Relaxed structures: Fm-3m Au(111) on Pnma ZrGe(001)

15 cells of Au(111) on 4 of ZrGe(001), with [31-4] along [1-20]; the film is strained by +3.3% and −2.6% in the plane and −0.5% along its normal. The learned potential PET-MAD placed the film on the substrate, for up to three pairs of terminations. DFT then relaxed up to 6 Å on each side of the interface, with the rest of the substrate held and the rest of the film rigid, and the same atoms of each slab alone.

The interface (Au75Ge40Zr40), relaxed in r2SCAN+rVV10:
155
Lattice="7.8054 7.0806 0 -7.8054 7.0806 0 0 0 38.4" pbc="T T F"
Ge -4.874 7.364 7.39
Ge -0.972 7.364 7.39
Ge 2.931 7.364 7.39
Ge 6.834 7.364 7.39
Zr 0.978 2.118 7.464
Zr -2.925 9.199 7.464
Zr 0.978 9.199 7.464
Zr 4.881 9.199 7.464
Ge -0.97 3.96 7.99
Ge 2.933 3.96 7.99
Ge -0.97 11.041 7.99
Ge 2.933 11.041 7.99
Zr -2.924 5.829 8.565
Zr 0.979 5.829 8.565
Zr 4.881 5.829 8.565
Zr 0.979 12.909 8.565
Zr -0.973 1.296 10.005
Ge -2.927 3.258 10.05
Ge 0.976 3.258 10.05
Zr -4.876 8.376 10.005
Zr -0.973 8.376 10.005
Zr 2.929 8.376 10.005
Ge -2.927 10.338 10.05
Ge 0.976 10.338 10.05
Ge -6.826 6.761 11.152
Ge -2.923 6.761 11.152
Ge 0.979 6.761 11.152
Ge 4.882 6.761 11.152
Zr -4.876 4.811 11.252
Zr -0.973 4.811 11.252
Zr 2.93 4.811 11.252
Zr -0.973 11.891 11.252
Zr 0.976 2.291 12.669
Zr -2.927 9.371 12.669
Zr 0.976 9.371 12.669
Zr 4.878 9.371 12.669
Ge -4.878 7.423 12.784
Ge -0.976 7.423 12.784
Ge 2.927 7.423 12.784
Ge 6.83 7.423 12.784
Ge -0.976 3.882 13.841
Ge 2.927 3.882 13.841
Ge -0.976 10.963 13.841
Ge 2.927 10.963 13.841
Zr -2.927 5.831 13.955
Zr 0.976 5.831 13.955
Zr 4.878 5.831 13.955
Zr 0.976 12.911 13.955
Zr -0.983 1.284 15.373
Zr 2.928 8.348 15.376
Zr -4.872 8.36 15.364
Zr -0.971 8.358 15.392
Ge -2.932 3.227 15.521
Ge 0.974 3.223 15.525
Ge -2.923 10.306 15.515
Ge 0.981 10.296 15.515
Ge 4.887 6.745 16.514
Ge -6.834 6.76 16.496
Ge -2.887 6.775 16.555
Ge 0.944 6.771 16.576
Zr -4.88 4.823 16.678
Zr -0.976 4.833 16.668
Zr 2.921 4.815 16.684
Zr -0.966 11.902 16.674
Zr 0.98 2.33 18.13
Ge -4.881 7.406 18.056
Ge 2.956 7.39 18.1
Ge 6.83 7.42 18.103
Zr -2.899 9.409 18.119
Zr 0.986 9.397 18.124
Zr 4.833 9.419 18.122
Ge -0.973 7.514 18.438
Ge -0.982 3.934 19.242
Ge 2.946 3.873 19.32
Zr 4.904 5.824 19.344
Ge -0.962 10.919 19.296
Ge 2.938 10.982 19.329
Zr 0.98 12.951 19.302
Zr -2.946 5.856 19.363
Zr 1.004 5.853 19.395
Au -1.145 1.631 20.316
Au -4.737 8.485 20.354
Au 2.655 8.261 20.481
Au 0.978 10.451 21.069
Au -2.626 10.24 21.241
Au 1.063 3.196 21.271
Au 0.091 7.834 21.3
Au -3.243 3.234 21.381
Au -0.938 12.528 21.443
Au -0.952 5.166 21.493
Au 2.953 5.276 21.517
Au -4.894 5.621 21.522
Au -6.96 7.506 21.689
Au -2.582 7.453 21.672
Au 4.847 7.352 21.764
Au -1.411 3.254 23.673
Au 1.129 4.759 23.705
Au -4.016 10.334 23.704
Au 1.218 7.527 23.82
Au 3.796 8.94 23.839
Au -1.418 8.979 23.778
Au 1.182 10.272 23.787
Au 1.219 1.998 23.906
Au -3.941 4.623 23.885
Au -4.17 7.509 23.889
Au 6.568 7.519 23.872
Au -1.481 11.73 23.935
Au 1.211 13.012 23.887
Au -1.428 6.149 23.954
Au 3.757 6.103 23.97
Au -0.497 1.851 26.216
Au -3.099 3.267 26.216
Au 2.105 3.267 26.216
Au -0.497 4.683 26.216
Au 4.707 4.683 26.216
Au -3.099 6.099 26.216
Au 2.105 6.099 26.216
Au -5.701 7.515 26.216
Au -0.497 7.515 26.216
Au 4.707 7.515 26.216
Au -3.099 8.931 26.216
Au 2.105 8.931 26.216
Au -0.497 10.348 26.216
Au 2.105 11.764 26.216
Au -0.497 13.18 26.216
Au 0.387 0.432 28.571
Au 0.386 3.264 28.571
Au -2.215 4.681 28.571
Au 2.988 4.681 28.571
Au -4.817 6.097 28.571
Au 0.387 6.097 28.571
Au 5.59 6.097 28.571
Au -2.215 7.513 28.571
Au 2.988 7.513 28.571
Au -4.817 8.929 28.571
Au 0.386 8.929 28.571
Au 5.59 8.929 28.571
Au -2.215 10.345 28.571
Au 2.988 10.345 28.571
Au 0.387 11.761 28.571
Au 1.273 1.852 30.982
Au -1.329 3.268 30.982
Au -3.931 4.684 30.982
Au 1.273 4.684 30.982
Au -6.533 6.1 30.982
Au -1.329 6.1 30.982
Au 3.875 6.1 30.982
Au -3.931 7.516 30.982
Au 1.273 7.516 30.982
Au 6.476 7.516 30.982
Au -1.329 8.932 30.982
Au 3.875 8.932 30.982
Au -3.931 10.348 30.982
Au 1.273 10.348 30.982
Au -1.329 11.765 30.982

The strained slab of Fm-3m Au(111) alone (Au75), relaxed in r2SCAN+rVV10:
75
Lattice="7.8054 7.0806 0 -7.8054 7.0806 0 0 0 23.04" pbc="T T F"
Au 0.241 0.436 6.804
Au 0.24 3.268 6.804
Au -2.362 4.684 6.801
Au 2.84 4.684 6.805
Au -4.963 6.101 6.803
Au 0.238 6.101 6.803
Au 5.443 6.1 6.806
Au -2.36 7.516 6.802
Au 2.841 7.516 6.805
Au -4.962 8.933 6.804
Au 0.241 8.933 6.803
Au 5.444 8.933 6.803
Au -2.361 10.349 6.804
Au 2.843 10.349 6.803
Au 0.241 11.765 6.804
Au 1.165 1.853 9.188
Au -1.439 3.268 9.188
Au -4.039 4.684 9.188
Au 1.161 4.685 9.188
Au -6.64 6.101 9.188
Au -1.439 6.1 9.188
Au 3.765 6.1 9.189
Au -4.038 7.516 9.188
Au 1.163 7.516 9.188
Au 6.369 7.516 9.188
Au -1.437 8.932 9.188
Au 3.767 8.932 9.188
Au -4.039 10.348 9.188
Au 1.166 10.348 9.188
Au -1.436 11.764 9.188
Au -0.512 1.851 11.524
Au -3.114 3.267 11.524
Au 2.09 3.267 11.524
Au -0.512 4.684 11.524
Au 4.692 4.684 11.524
Au -3.114 6.1 11.524
Au 2.09 6.1 11.524
Au -5.715 7.516 11.524
Au -0.512 7.516 11.524
Au 4.692 7.516 11.524
Au -3.114 8.932 11.524
Au 2.09 8.932 11.524
Au -0.512 10.348 11.524
Au 2.09 11.764 11.524
Au -0.512 13.18 11.524
Au 0.372 0.433 13.879
Au 0.372 3.265 13.879
Au -2.23 4.681 13.879
Au 2.973 4.681 13.879
Au -4.832 6.097 13.879
Au 0.372 6.097 13.879
Au 5.575 6.097 13.879
Au -2.23 7.513 13.879
Au 2.973 7.513 13.879
Au -4.832 8.929 13.879
Au 0.372 8.929 13.879
Au 5.575 8.929 13.879
Au -2.23 10.345 13.879
Au 2.973 10.345 13.879
Au 0.372 11.762 13.879
Au 1.258 1.852 16.291
Au -1.344 3.269 16.291
Au -3.946 4.685 16.291
Au 1.258 4.685 16.291
Au -6.547 6.101 16.291
Au -1.344 6.101 16.291
Au 3.86 6.101 16.291
Au -3.946 7.517 16.291
Au 1.258 7.517 16.291
Au 6.461 7.517 16.291
Au -1.344 8.933 16.291
Au 3.86 8.933 16.291
Au -3.946 10.349 16.291
Au 1.258 10.349 16.291
Au -1.344 11.765 16.291
